Relaxed point defects in RhTaO4 (P2)

Each is one defect in a periodic cell, named by the atoms that it adds and removes. Nearby atoms may have rearranged, and its site needn't be the most stable one. Unless it was free, the lattice is the bulk crystal's, which may come from another functional.

One O vacancy (O63Rh16Ta16, charge +2), loosely relaxed in r2SCAN:
95
Lattice="-9.1996 -5.6837 0.0038 9.1996 -5.6837 -0.0038 -0.0218 -5.6837 10.116" pbc="T T T"
Ta -4.612 -4.971 0.006
Rh -0.005 -4.912 0.014
Ta 4.612 -4.945 0.025
Rh -2.319 -2.076 0.008
Rh 2.295 -2.057 0.008
O 1.086 -9.184 0.766
O 5.697 -6.356 0.817
O -3.486 -6.335 0.819
O -3.387 -9.257 0.853
O -8.139 -6.396 0.89
O 1.106 -6.387 0.891
O -3.413 -3.583 0.882
O 1.194 -3.554 0.905
O -1.078 -10.648 1.71
O -5.793 -7.86 1.724
O 3.402 -7.895 1.747
O -1.207 -7.801 1.713
O -1.115 -4.953 1.736
O 3.493 -4.965 1.665
O -5.726 -4.933 1.71
O -1.237 -2.119 1.763
Ta 2.122 -9.267 2.273
Ta -0.017 -12.145 2.547
Rh -4.619 -6.456 2.534
Rh 4.579 -6.485 2.53
Ta -0.002 -6.437 2.507
Ta 2.302 -3.574 2.483
Ta -2.303 -9.266 2.564
Ta -2.325 -3.586 2.587
O 1.146 -10.611 3.342
O -3.413 -7.867 3.321
O 1.221 -7.827 3.314
O 1.083 -4.953 3.338
O -3.503 -10.657 3.38
O 5.722 -7.891 3.363
O -7.986 -7.782 3.35
O -3.596 -4.925 3.457
O -1.168 -9.268 4.123
O -1.087 -6.416 4.147
O -1.104 -12.078 4.168
O -5.804 -9.239 4.199
O 3.475 -6.327 4.246
O -1.236 -3.568 4.178
O -5.696 -6.265 4.272
Ta -4.592 -10.631 5.041
Rh 0.018 -10.603 5.048
Rh -2.245 -7.814 5.025
Rh 6.87 -7.738 5.048
Rh -0.011 -4.922 5.038
Rh -6.892 -7.717 5.08
Rh 2.308 -7.702 5.087
Ta 4.788 -10.852 5.237
O -3.499 -12.019 5.882
O -3.37 -9.28 5.917
O 1.267 -9.28 5.919
O 5.771 -9.265 5.889
O -7.997 -9.236 5.928
O 1.021 -6.405 5.894
O 1.085 -12.073 5.962
O -3.362 -6.469 5.983
O -5.709 -10.671 6.707
O 3.508 -10.665 6.731
O 3.413 -7.884 6.743
O -1.222 -13.502 6.781
O -1.085 -10.656 6.762
O -5.781 -7.896 6.792
O -1.189 -7.873 6.776
O -1.13 -4.974 6.76
Ta -6.91 -9.307 7.517
Rh -4.628 -12.18 7.585
Ta -0.016 -12.159 7.589
Rh 4.591 -12.202 7.637
Ta -2.306 -9.33 7.641
Ta 2.272 -9.302 7.568
Ta 6.889 -9.272 7.645
Ta -0.05 -6.472 7.583
O -3.443 -13.566 8.382
O 1.215 -13.493 8.373
O -8.144 -10.66 8.361
O 1.07 -10.64 8.408
O -3.426 -7.917 8.415
O 1.203 -7.804 8.359
O -3.535 -10.676 8.467
O 5.684 -10.667 8.465
O -1.233 -14.93 9.213
O -1.106 -12.079 9.219
O -1.236 -9.253 9.239
O -1.139 -6.433 9.204
O -5.752 -12.025 9.31
O 3.461 -12.018 9.297
O -5.847 -9.268 9.253
O 3.38 -9.258 9.252
Rh -0.063 -16.323 10.07
Rh -2.333 -13.416 10.099
Rh 2.294 -13.407 10.101

One O vacancy (O63Rh16Ta16, charge +1, atomic moments summing to 0.9 μB), loosely relaxed in r2SCAN:
95
Lattice="-9.1996 -5.6837 0.0038 9.1996 -5.6837 -0.0038 -0.0218 -5.6837 10.116" pbc="T T T"
Rh 2.313 -7.728 0.001
Ta -4.611 -4.968 0.003
Rh -0.002 -4.914 0.008
Ta 4.603 -4.943 0.019
Rh 2.299 -2.063 0.009
O 1.109 -9.19 0.814
O -3.486 -6.332 0.82
O 5.715 -6.341 0.793
O -3.392 -9.254 0.857
O -8.132 -6.401 0.895
O 1.102 -6.385 0.901
O -3.414 -3.581 0.87
O 1.194 -3.556 0.903
O -1.089 -10.645 1.719
O -5.791 -7.862 1.729
O -1.208 -7.793 1.722
O -1.113 -4.951 1.732
O 3.493 -4.96 1.664
O -5.72 -4.934 1.708
O -1.232 -2.118 1.745
O 3.413 -7.885 1.752
Ta 2.157 -9.259 2.332
Ta -0.019 -12.142 2.539
Rh -4.62 -6.454 2.534
Rh 4.599 -6.474 2.517
Ta 0.001 -6.428 2.53
Ta 2.294 -3.576 2.485
Ta -2.302 -9.255 2.566
Ta -2.327 -3.583 2.574
O 1.136 -10.622 3.344
O -3.422 -7.865 3.323
O 5.74 -7.878 3.349
O -7.989 -7.784 3.349
O 1.201 -7.824 3.31
O 1.085 -4.946 3.344
O -3.499 -10.649 3.385
O -3.605 -4.913 3.45
O -1.177 -9.269 4.132
O -1.111 -12.088 4.16
O -5.808 -9.251 4.201
O -1.105 -6.405 4.155
O 3.502 -6.367 4.232
O -1.237 -3.558 4.155
O -5.701 -6.27 4.266
Ta -4.607 -10.657 5.036
Rh 0.006 -10.617 5.047
Rh -2.26 -7.809 5.027
Rh 2.383 -7.829 5.009
Rh 6.873 -7.741 5.048
Rh -6.896 -7.723 5.079
Rh -0.033 -4.905 5.054
Ta 4.761 -10.823 5.227
O -3.492 -12.021 5.887
O -3.38 -9.289 5.916
O 1.239 -9.297 5.917
O 5.778 -9.267 5.894
O -8.007 -9.231 5.937
O 1.024 -6.395 5.92
O 1.081 -12.082 5.96
O -3.387 -6.452 5.963
O -5.713 -10.671 6.708
O 3.492 -10.678 6.726
O -1.221 -13.5 6.786
O -1.095 -10.662 6.764
O -5.789 -7.898 6.795
O -1.201 -7.867 6.775
O 3.434 -7.905 6.752
O -1.135 -4.967 6.773
Ta -6.917 -9.313 7.524
Ta 2.278 -9.272 7.529
Ta -0.014 -6.473 7.549
Rh -4.621 -12.177 7.588
Rh 4.582 -12.198 7.63
Ta -0.006 -12.149 7.598
Ta -2.308 -9.318 7.633
Ta 6.894 -9.271 7.653
O -3.44 -13.562 8.388
O 1.211 -13.497 8.385
O -8.145 -10.653 8.383
O 1.071 -10.641 8.4
O -3.431 -7.909 8.407
O 1.203 -7.807 8.37
O -3.534 -10.666 8.468
O 5.674 -10.659 8.455
O -1.232 -14.93 9.227
O -1.106 -12.082 9.222
O -1.232 -9.257 9.229
O 3.373 -9.264 9.248
O -1.122 -6.423 9.202
O -5.75 -12.027 9.313
O 3.457 -12.021 9.299
O -5.849 -9.267 9.258
Rh -0.059 -16.318 10.089
Rh -2.332 -13.415 10.106
Rh -2.332 -7.749 10.107

One Rh vacancy (O64Rh15Ta16, charge -3), loosely relaxed in r2SCAN:
95
Lattice="-9.1996 -5.6837 0.0038 9.1996 -5.6837 -0.0038 -0.0218 -5.6837 10.116" pbc="T T T"
Rh 0.021 -10.603 0.016
Ta -4.624 -4.973 0.009
Rh -0.017 -4.922 0.007
Rh 2.302 -2.085 0.018
Ta 4.621 -5.089 0.155
O 5.807 -6.345 0.693
O -3.487 -6.343 0.808
O -3.403 -3.575 0.841
O -3.385 -9.255 0.863
O 1.212 -9.245 0.904
O -8.092 -6.4 0.911
O 1.079 -6.42 0.886
O 1.17 -3.55 0.905
O 3.37 -7.871 1.638
O -1.084 -10.647 1.723
O -5.795 -7.876 1.737
O -1.22 -7.816 1.718
O -5.689 -4.955 1.677
O -1.109 -4.969 1.733
O 3.477 -4.932 1.67
O -1.181 -2.108 1.697
Ta 2.366 -9.149 2.491
Rh -4.605 -6.477 2.53
Ta -0.05 -6.448 2.491
Ta 2.321 -3.657 2.468
Ta 0.041 -12.129 2.567
Ta -2.331 -9.339 2.589
Ta -2.375 -3.465 2.563
O 1.102 -10.652 3.325
O -3.415 -7.876 3.323
O -7.988 -7.816 3.343
O 1.074 -4.963 3.335
O -3.486 -10.617 3.388
O 5.822 -7.874 3.415
O 1.173 -7.792 3.36
O -3.518 -4.957 3.383
O -1.088 -12.104 4.171
O -5.824 -9.254 4.198
O 3.394 -9.257 4.215
O -1.181 -9.234 4.151
O -1.118 -6.4 4.15
O -1.224 -3.562 4.153
O -5.723 -6.343 4.253
O 3.382 -6.343 4.358
Ta -4.633 -10.775 4.902
Ta 4.614 -10.655 5.043
Rh -2.312 -7.768 5.039
Rh -0.032 -4.919 5.041
Rh 0.008 -10.605 5.05
Rh -6.901 -7.754 5.069
Rh 2.266 -7.757 5.101
Rh 6.912 -7.768 5.086
O -3.488 -12.025 5.907
O -8.015 -9.256 5.935
O -3.413 -9.289 5.92
O 5.801 -9.277 5.936
O -3.479 -6.349 5.857
O 1.077 -12.09 5.952
O 1.202 -9.28 5.977
O 1.06 -6.407 5.957
O 3.49 -10.654 6.704
O -5.681 -10.641 6.733
O -1.215 -13.508 6.843
O -1.098 -10.65 6.769
O -5.786 -7.872 6.782
O 3.386 -7.875 6.801
O -1.213 -7.815 6.782
O -1.119 -4.961 6.783
Ta -6.874 -9.305 7.495
Rh -4.621 -12.154 7.594
Ta -0.016 -12.156 7.587
Rh 4.589 -12.154 7.579
Ta -2.342 -9.295 7.578
Ta 2.312 -9.295 7.594
Ta -0.015 -6.445 7.587
Ta 6.841 -9.305 7.678
O 1.184 -13.508 8.332
O -3.446 -13.556 8.396
O -8.112 -10.644 8.394
O 1.068 -10.65 8.404
O 5.651 -10.643 8.441
O -3.419 -7.875 8.373
O 1.181 -7.815 8.391
O -3.518 -10.656 8.468
O -1.219 -14.94 9.242
O -1.109 -12.091 9.222
O -5.832 -9.276 9.237
O -1.234 -9.281 9.195
O -1.092 -6.408 9.216
O -5.754 -12.034 9.319
O 3.456 -12.025 9.266
O 3.381 -9.286 9.252
Rh 2.257 -13.451 10.084
Rh -2.33 -13.437 10.109
Rh -2.294 -7.76 10.072

One Rh vacancy (O64Rh15Ta16, charge -2, atomic moments summing to 1 μB), loosely relaxed in r2SCAN:
95
Lattice="-9.1996 -5.6837 0.0038 9.1996 -5.6837 -0.0038 -0.0218 -5.6837 10.116" pbc="T T T"
Rh 0.028 -10.599 0.015
Ta -4.628 -4.972 0.01
Rh -0.02 -4.918 0.005
Rh 2.303 -2.084 0.015
Ta 4.625 -5.083 0.164
O 5.806 -6.353 0.694
O -3.489 -6.341 0.807
O -3.403 -3.567 0.838
O -3.384 -9.255 0.864
O 1.212 -9.232 0.897
O -8.088 -6.397 0.907
O 1.076 -6.411 0.881
O 1.169 -3.546 0.899
O 3.361 -7.874 1.633
O -1.081 -10.645 1.721
O -5.797 -7.876 1.737
O -1.218 -7.816 1.719
O -5.69 -4.955 1.678
O -1.107 -4.967 1.735
O 3.475 -4.934 1.671
O -1.183 -2.108 1.697
Ta 2.367 -9.154 2.496
Rh -4.605 -6.478 2.531
Ta -0.052 -6.449 2.495
Ta 2.318 -3.655 2.465
Ta 0.044 -12.132 2.56
Ta -2.329 -9.34 2.589
Ta -2.375 -3.47 2.555
O 1.098 -10.649 3.324
O -3.412 -7.876 3.323
O -7.989 -7.814 3.342
O 1.072 -4.962 3.336
O -3.483 -10.618 3.39
O 5.833 -7.877 3.424
O 1.174 -7.792 3.36
O -3.517 -4.956 3.383
O -1.082 -12.091 4.176
O -5.827 -9.255 4.199
O -1.181 -9.23 4.16
O 3.391 -9.247 4.22
O -1.122 -6.398 4.154
O -1.221 -3.547 4.16
O -5.723 -6.34 4.254
O 3.384 -6.354 4.362
Ta -4.634 -10.763 4.897
Ta 4.618 -10.655 5.042
Rh -2.313 -7.768 5.041
Rh -0.04 -4.918 5.04
Rh 0.012 -10.596 5.053
Rh 2.262 -7.752 5.103
Rh 6.916 -7.761 5.089
Rh -6.903 -7.75 5.068
O 1.074 -12.083 5.947
O -3.497 -12.043 5.896
O -8.017 -9.256 5.929
O -3.411 -9.293 5.919
O 5.81 -9.274 5.936
O -3.484 -6.352 5.864
O 1.207 -9.269 5.966
O 1.06 -6.4 5.951
O 3.489 -10.655 6.704
O -5.677 -10.648 6.728
O -1.217 -13.514 6.842
O -1.096 -10.654 6.769
O -5.789 -7.875 6.781
O 3.382 -7.878 6.802
O -1.211 -7.819 6.783
O -1.119 -4.965 6.784
Ta -6.874 -9.315 7.486
Rh -4.616 -12.159 7.588
Ta -0.017 -12.167 7.589
Rh 4.583 -12.159 7.584
Ta -2.344 -9.301 7.574
Ta 2.317 -9.302 7.607
Ta -0.017 -6.449 7.589
Ta 6.84 -9.317 7.686
O 1.187 -13.512 8.331
O -3.443 -13.559 8.396
O 1.066 -10.654 8.403
O -8.112 -10.648 8.392
O 5.644 -10.649 8.446
O -3.414 -7.876 8.37
O 1.18 -7.82 8.388
O -3.521 -10.658 8.467
O -1.218 -14.939 9.247
O -1.109 -12.087 9.225
O -5.841 -9.272 9.238
O -1.235 -9.274 9.203
O -1.09 -6.403 9.22
O -5.749 -12.035 9.31
O 3.466 -12.043 9.276
O 3.383 -9.293 9.255
Rh -2.33 -13.435 10.11
Rh 2.253 -13.445 10.082
Rh -2.294 -7.756 10.071

One Ta vacancy (O64Rh16Ta15, charge -5), relaxed in r2SCAN:
95
Lattice="-9.1996 -5.6837 0.0038 9.1996 -5.6837 -0.0038 -0.0218 -5.6837 10.116" pbc="T T T"
Rh 2.293 -7.682 0.009
Rh 0.08 -4.993 0.001
Rh 2.313 -2.072 0.002
Ta 4.616 -4.956 0.084
Ta -4.665 -4.939 0.085
O -3.514 -6.373 0.784
O 5.747 -6.358 0.822
O -3.377 -9.269 0.864
O 1.138 -9.199 0.862
O -8.115 -6.408 0.892
O 1.237 -6.296 0.879
O -3.431 -3.568 0.856
O 1.232 -3.566 0.869
O -1.237 -7.87 1.597
O -1.079 -4.866 1.578
O -1.097 -10.681 1.725
O -5.837 -7.941 1.718
O 3.454 -7.884 1.708
O -5.764 -4.976 1.668
O 3.547 -4.99 1.715
O -1.209 -2.14 1.725
Ta -0.004 -12.168 2.527
Ta 2.147 -9.12 2.481
Rh -4.665 -6.522 2.491
Ta -2.176 -3.775 2.51
Ta 2.168 -3.777 2.541
Ta -2.155 -9.12 2.569
Rh 4.657 -6.521 2.561
O 1.088 -10.681 3.326
O -3.462 -7.884 3.344
O 5.828 -7.941 3.334
O -8 -7.824 3.332
O -3.553 -4.992 3.337
O -3.442 -10.66 3.387
O 1.227 -7.872 3.454
O 1.07 -4.866 3.474
O -1.094 -12.093 4.164
O -5.778 -9.252 4.199
O 3.368 -9.269 4.187
O -1.149 -9.202 4.19
O -5.755 -6.36 4.23
O -1.238 -6.303 4.173
O -1.243 -3.569 4.183
O 3.505 -6.374 4.268
Ta -4.543 -10.624 4.969
Ta 4.574 -10.64 4.961
Rh 6.878 -7.756 5.046
Rh -2.301 -7.682 5.044
Rh 0.001 -10.613 5.061
Rh -6.906 -7.768 5.066
Rh 2.318 -7.772 5.098
Rh -0.089 -4.993 5.05
O 1.071 -12.11 5.946
O -3.484 -12.011 5.881
O 5.771 -9.277 5.897
O -3.53 -6.319 5.861
O -8.009 -9.259 5.962
O -3.416 -9.313 5.952
O 1.206 -9.269 5.961
O 1.061 -6.445 5.951
O -5.713 -10.648 6.687
O 3.504 -10.639 6.69
O -1.21 -13.496 6.812
O -1.09 -10.637 6.796
O -5.791 -7.869 6.783
O 3.439 -7.859 6.829
O -1.241 -7.805 6.795
O -1.184 -4.984 6.8
Ta -6.888 -9.303 7.511
Ta 2.321 -9.26 7.54
Rh -4.615 -12.128 7.586
Ta 0.003 -12.131 7.616
Rh 4.584 -12.147 7.582
Ta 6.848 -9.259 7.622
Ta -0.033 -6.447 7.551
Ta -2.343 -9.303 7.659
O -3.471 -13.543 8.339
O 1.211 -13.488 8.374
O 1.153 -10.668 8.367
O -8.142 -10.636 8.375
O -3.441 -7.868 8.389
O 1.179 -7.812 8.356
O -3.516 -10.65 8.485
O 5.666 -10.641 8.474
O -1.239 -14.954 9.207
O -1.09 -12.129 9.218
O -5.816 -9.312 9.22
O -1.224 -9.261 9.209
O -1.101 -6.427 9.222
O -5.747 -12.011 9.289
O 3.499 -12.003 9.307
O 3.398 -9.276 9.266
Rh -0.032 -16.296 10.107
Rh -2.35 -13.454 10.069
Rh -2.325 -7.768 10.106

One interstitial O atom (O65Rh16Ta16, charge -2), loosely relaxed in r2SCAN:
97
Lattice="-9.1996 -5.6837 0.0038 9.1996 -5.6837 -0.0038 -0.0218 -5.6837 10.116" pbc="T T T"
Rh -0.002 -10.6 0.026
Rh -2.341 -7.732 0.003
Rh 2.308 -2.064 0.002
Rh 2.415 -7.706 0.1
O -3.506 -6.296 0.799
O 5.766 -6.288 0.84
O -3.405 -3.576 0.846
O -3.407 -9.231 0.901
O 1.222 -9.218 0.909
O -8.093 -6.385 0.903
O 1.14 -6.37 0.934
O 1.196 -3.554 0.871
O -5.69 -4.948 1.639
O 3.562 -4.94 1.617
O -1.08 -10.62 1.747
O -5.778 -7.847 1.709
O -1.218 -7.794 1.738
O -1.096 -4.95 1.709
O -1.182 -2.113 1.729
O 3.486 -7.868 1.817
Ta 2.352 -3.637 2.403
Ta 2.324 -9.256 2.481
Ta -0.019 -6.468 2.517
Rh -4.6 -6.448 2.52
Rh 4.617 -6.429 2.538
Ta 0.03 -12.141 2.55
Ta -2.334 -9.305 2.626
Ta -2.286 -3.585 2.563
O 1.12 -10.632 3.333
O 5.778 -7.872 3.257
O -7.958 -7.798 3.299
O -3.414 -7.843 3.321
O 1.203 -7.797 3.326
O 1.087 -4.934 3.291
O -3.528 -10.609 3.448
O -3.491 -4.954 3.41
O -1.121 -12.04 4.14
O -5.725 -9.171 4.104
O -1.129 -6.4 4.146
O -1.185 -9.219 4.17
O 3.422 -9.242 4.218
O -5.717 -6.269 4.243
O 3.397 -6.257 4.189
O -1.21 -3.523 4.165
Rh 0.016 -10.588 5.049
Rh -2.325 -7.751 5.045
Rh -6.852 -7.731 5.027
Rh 6.79 -7.67 4.995
Rh 0.007 -4.943 5.013
Ta 4.627 -10.607 5.083
Rh 2.307 -7.734 5.062
Ta -4.766 -10.578 5.158
O -7.687 -9.462 5.672
O -3.671 -12.043 5.77
O 1.046 -12.105 5.928
O -3.409 -9.27 5.93
O 1.239 -9.253 5.933
O 5.839 -9.246 5.932
O -3.51 -6.363 5.865
O 1.05 -6.431 5.936
O 3.507 -10.698 6.74
O -1.143 -5.104 6.73
O -5.756 -10.659 6.806
O -1.032 -10.606 6.773
O -5.837 -7.921 6.79
O -1.226 -7.863 6.773
O 3.362 -7.923 6.794
O -1.783 -12.983 6.85
O -0.036 -14.321 7.211
Ta -7.201 -9.2 7.528
Ta 7.177 -9.149 7.53
Ta -0.041 -12.332 7.562
Rh -4.629 -12.237 7.596
Rh 4.618 -12.213 7.594
Ta -2.286 -9.38 7.614
Ta 2.264 -9.378 7.565
Ta -0.032 -6.541 7.581
O -8.13 -10.728 8.412
O -3.499 -10.721 8.43
O 1.053 -10.698 8.372
O 5.788 -10.658 8.375
O -3.392 -7.924 8.394
O 1.178 -7.874 8.391
O -3.498 -13.712 8.466
O 1.392 -13.328 8.578
O -1.082 -12.094 9.227
O -5.869 -9.264 9.226
O -1.244 -9.261 9.235
O -1.082 -6.409 9.237
O -1.313 -14.96 9.322
O -5.737 -12.043 9.306
O 3.356 -9.289 9.259
O 3.563 -12.027 9.359
Ta 4.736 -10.602 9.974
Ta -4.657 -10.601 10.051
Rh -0.011 -10.618 10.106
Rh -2.32 -7.744 10.113

One interstitial O atom (O65Rh16Ta16, charge -1, atomic moments summing to 1 μB), loosely relaxed in r2SCAN:
97
Lattice="-9.1996 -5.6837 0.0038 9.1996 -5.6837 -0.0038 -0.0218 -5.6837 10.116" pbc="T T T"
Rh -0.014 -10.589 0.022
Rh -2.33 -7.731 0.002
Rh 2.304 -2.059 -0.001
Rh 2.421 -7.694 0.103
O -3.513 -6.33 0.788
O 5.768 -6.285 0.84
O -3.402 -3.587 0.838
O -3.388 -9.221 0.901
O 1.222 -9.208 0.901
O -8.105 -6.37 0.89
O 1.143 -6.362 0.932
O 1.189 -3.551 0.864
O -5.688 -4.958 1.635
O 3.57 -4.94 1.615
O -1.076 -10.623 1.749
O -5.781 -7.85 1.708
O -1.219 -7.801 1.741
O -1.097 -4.962 1.707
O -1.186 -2.119 1.726
O 3.481 -7.877 1.818
Ta 2.35 -3.646 2.393
Ta 0.026 -12.155 2.55
Ta 2.322 -9.271 2.482
Rh -4.592 -6.458 2.514
Ta -0.014 -6.479 2.52
Rh 4.615 -6.438 2.535
Ta -2.331 -9.319 2.645
Ta -2.288 -3.596 2.561
O 1.12 -10.644 3.334
O -3.412 -7.851 3.324
O 5.773 -7.88 3.251
O -7.959 -7.804 3.298
O 1.206 -7.805 3.325
O 1.086 -4.936 3.291
O -3.534 -10.616 3.445
O -3.491 -4.964 3.41
O -1.123 -12.038 4.14
O -5.748 -9.177 4.113
O 3.418 -9.25 4.217
O -1.174 -9.221 4.18
O -1.118 -6.396 4.151
O -5.706 -6.293 4.235
O 3.402 -6.262 4.188
O -1.212 -3.521 4.162
Rh -6.859 -7.731 5.028
Rh -2.32 -7.75 5.047
Rh 6.785 -7.669 4.985
Rh 0.009 -4.935 5.009
Rh 0.018 -10.596 5.052
Ta 4.622 -10.616 5.081
Rh 2.309 -7.734 5.06
Ta -4.766 -10.578 5.16
O -7.75 -9.399 5.699
O -3.67 -12.044 5.772
O 1.052 -12.113 5.925
O -3.405 -9.271 5.925
O 1.24 -9.255 5.933
O 5.841 -9.248 5.93
O -3.507 -6.365 5.864
O 1.054 -6.419 5.934
O 3.503 -10.702 6.735
O -1.136 -5.098 6.726
O -1.764 -12.996 6.827
O -5.773 -10.653 6.799
O -1.032 -10.609 6.777
O -5.829 -7.929 6.783
O -1.224 -7.861 6.773
O 3.364 -7.92 6.791
O -0.043 -14.325 7.3
Ta 7.162 -9.155 7.505
Ta -0.036 -12.319 7.565
Rh -4.633 -12.231 7.591
Rh 4.619 -12.212 7.591
Ta -2.288 -9.376 7.613
Ta 2.267 -9.375 7.564
Ta -7.198 -9.193 7.554
Ta -0.027 -6.546 7.576
O -8.13 -10.728 8.421
O -3.501 -10.721 8.43
O 1.048 -10.685 8.373
O 5.791 -10.647 8.373
O -3.391 -7.921 8.39
O 1.182 -7.867 8.389
O -3.485 -13.7 8.463
O 1.43 -13.281 8.563
O -1.09 -12.096 9.238
O -5.869 -9.259 9.228
O -1.244 -9.26 9.234
O -1.085 -6.399 9.236
O -1.322 -14.944 9.341
O -5.734 -12.045 9.307
O 3.359 -9.28 9.262
O 3.575 -12.024 9.361
Ta -4.664 -10.595 10.044
Ta 4.739 -10.596 9.977
Rh -0.014 -10.619 10.107
Rh -2.319 -7.742 10.11

One interstitial Rh atom (O64Rh17Ta16, charge +3), loosely relaxed in r2SCAN:
97
Lattice="-9.1996 -5.6837 0.0038 9.1996 -5.6837 -0.0038 -0.0218 -5.6837 10.116" pbc="T T T"
Rh 0.005 -10.639 0.025
Rh 2.307 -7.736 0.021
Rh 2.322 -2.06 0.024
Ta -4.552 -5.035 0.111
Ta 4.52 -4.979 0.129
O -3.378 -9.278 0.839
O -3.438 -6.399 0.843
O 5.709 -6.361 0.797
O 1.208 -9.253 0.887
O -8.092 -6.404 0.921
O 1.098 -6.396 0.886
O -3.385 -3.589 0.855
O 1.208 -3.557 0.899
O -1.098 -10.67 1.709
O -5.79 -7.902 1.739
O 3.402 -7.892 1.732
O -1.164 -7.833 1.683
O -5.717 -4.993 1.691
O -1.082 -4.972 1.706
O 3.442 -5.009 1.726
O -1.203 -2.133 1.705
Ta -0.022 -12.145 2.534
Ta -2.256 -9.258 2.539
Ta 2.264 -9.281 2.493
Rh -4.605 -6.515 2.528
Ta 0.014 -6.461 2.521
Rh 4.596 -6.514 2.524
Ta 2.248 -3.576 2.513
Ta -2.272 -3.598 2.557
O -3.446 -10.695 3.327
O 1.076 -10.655 3.346
O -3.419 -7.902 3.318
O 5.789 -7.892 3.317
O 1.194 -7.816 3.348
O 1.091 -4.987 3.345
O -8.044 -7.835 3.375
O -3.488 -4.997 3.366
O -1.118 -6.404 4.135
O -1.107 -12.079 4.168
O -5.83 -9.277 4.22
O 3.376 -9.271 4.199
O -1.217 -9.242 4.155
O -5.774 -6.4 4.213
O -1.219 -3.571 4.164
O 3.482 -6.361 4.252
Ta -4.528 -10.662 4.919
Ta 4.543 -10.72 4.936
Rh -2.331 -7.742 5.028
Rh 6.884 -7.737 5.027
Rh -0.015 -4.956 5.028
Rh -0.019 -10.589 5.056
Rh -6.937 -7.764 5.076
Rh 2.295 -7.746 5.072
O -3.491 -12.011 5.885
O -3.412 -9.272 5.91
O 5.72 -9.24 5.868
O -3.494 -6.316 5.865
O 1.052 -12.102 5.954
O -7.978 -9.265 6.005
O 1.197 -9.245 5.961
O 1.061 -6.403 5.959
O -5.64 -10.69 6.679
O 3.513 -10.665 6.68
O -5.725 -7.878 6.72
O -1.332 -13.417 6.845
O -1.126 -10.58 6.763
O 3.415 -7.862 6.784
O -1.259 -7.798 6.767
O -1.099 -4.898 6.795
Ta 2.359 -9.297 7.505
Rh -0.017 -14.776 7.586
Rh -4.613 -12.164 7.595
Rh 4.583 -12.164 7.575
Ta -0.014 -11.964 7.586
Ta -6.546 -9.319 7.586
Ta 6.515 -9.315 7.578
Ta -0.015 -6.611 7.586
Ta -2.388 -9.296 7.661
O 1.299 -13.416 8.327
O -8.131 -10.581 8.378
O 1.095 -10.579 8.405
O -3.445 -7.862 8.385
O 1.229 -7.799 8.403
O -3.507 -13.564 8.456
O -3.54 -10.666 8.488
O 5.615 -10.689 8.49
O -1.254 -14.945 9.168
O -1.085 -12.101 9.216
O -1.229 -9.245 9.207
O -1.093 -6.404 9.211
O -5.738 -12.001 9.307
O 3.459 -12.011 9.283
O 3.382 -9.271 9.257
O -5.753 -9.241 9.299
Rh -2.294 -13.446 10.098
Rh -0.011 -10.589 10.113
Rh -2.326 -7.745 10.096

One interstitial Rh atom (O64Rh17Ta16, charge +2, atomic moments summing to 1 μB), loosely relaxed in r2SCAN:
97
Lattice="-9.1996 -5.6837 0.0038 9.1996 -5.6837 -0.0038 -0.0218 -5.6837 10.116" pbc="T T T"
Rh 0.01 -10.65 0.03
Rh 2.306 -7.741 0.022
Rh 2.327 -2.068 0.027
Ta -4.561 -5.036 0.118
Ta 4.516 -4.98 0.134
O -3.398 -9.282 0.843
O -3.432 -6.381 0.835
O 5.711 -6.36 0.798
O 1.199 -9.252 0.895
O -8.074 -6.421 0.934
O 1.101 -6.394 0.889
O -3.387 -3.586 0.853
O 1.21 -3.556 0.907
O -1.106 -10.659 1.709
O -5.789 -7.877 1.748
O 3.405 -7.88 1.734
O -1.161 -7.82 1.679
O -5.73 -4.966 1.687
O -1.082 -4.956 1.704
O 3.433 -4.998 1.726
O -1.2 -2.118 1.702
Ta -0.014 -12.126 2.529
Ta 2.259 -9.259 2.497
Ta -2.261 -9.233 2.527
Rh -4.603 -6.469 2.524
Rh 4.596 -6.5 2.524
Ta 0.006 -6.441 2.524
Ta 2.251 -3.549 2.526
Ta -2.266 -3.575 2.555
O -3.441 -10.684 3.327
O 1.075 -10.64 3.348
O -3.421 -7.878 3.308
O 5.785 -7.879 3.316
O 1.098 -4.976 3.344
O -8.049 -7.82 3.376
O 1.191 -7.801 3.351
O -3.477 -4.97 3.367
O -1.221 -9.244 4.147
O -1.135 -6.423 4.122
O -1.108 -12.077 4.165
O -5.813 -9.279 4.218
O 3.378 -9.269 4.2
O -5.775 -6.381 4.215
O -1.211 -3.571 4.159
O 3.48 -6.361 4.251
Ta -4.526 -10.664 4.916
Ta 4.552 -10.721 4.931
Rh -2.336 -7.753 5.025
Rh 6.886 -7.74 5.029
Rh -0.02 -4.968 5.024
Rh -0.023 -10.59 5.056
Rh -6.928 -7.762 5.083
Rh 2.298 -7.749 5.074
O -3.493 -12.017 5.883
O -3.414 -9.281 5.915
O 5.736 -9.25 5.887
O -3.491 -6.321 5.867
O 1.053 -12.104 5.957
O -7.996 -9.278 5.99
O 1.197 -9.245 5.962
O 1.059 -6.412 5.957
O -5.645 -10.699 6.67
O 3.516 -10.672 6.684
O -5.72 -7.883 6.729
O -1.326 -13.427 6.84
O -1.126 -10.59 6.765
O 3.414 -7.872 6.784
O -1.259 -7.813 6.767
O -1.098 -4.921 6.794
Ta 2.362 -9.313 7.503
Rh -0.016 -14.8 7.586
Rh -4.616 -12.171 7.592
Rh 4.588 -12.17 7.577
Ta -0.015 -11.986 7.586
Ta -6.565 -9.327 7.562
Ta 6.534 -9.324 7.602
Ta -0.015 -6.626 7.585
Ta -2.39 -9.312 7.664
O 1.294 -13.426 8.333
O -3.51 -13.567 8.449
O -8.132 -10.604 8.381
O 1.096 -10.589 8.403
O -3.444 -7.872 8.384
O 1.229 -7.813 8.403
O -3.546 -10.672 8.483
O 5.616 -10.696 8.498
O -1.239 -14.96 9.186
O -1.083 -12.103 9.213
O -1.229 -9.245 9.207
O -1.089 -6.412 9.213
O -5.739 -12.005 9.304
O 3.462 -12.018 9.285
O -5.767 -9.25 9.28
O 3.384 -9.278 9.253
Rh -2.302 -13.448 10.091
Rh -0.006 -10.589 10.112
Rh -2.329 -7.748 10.094
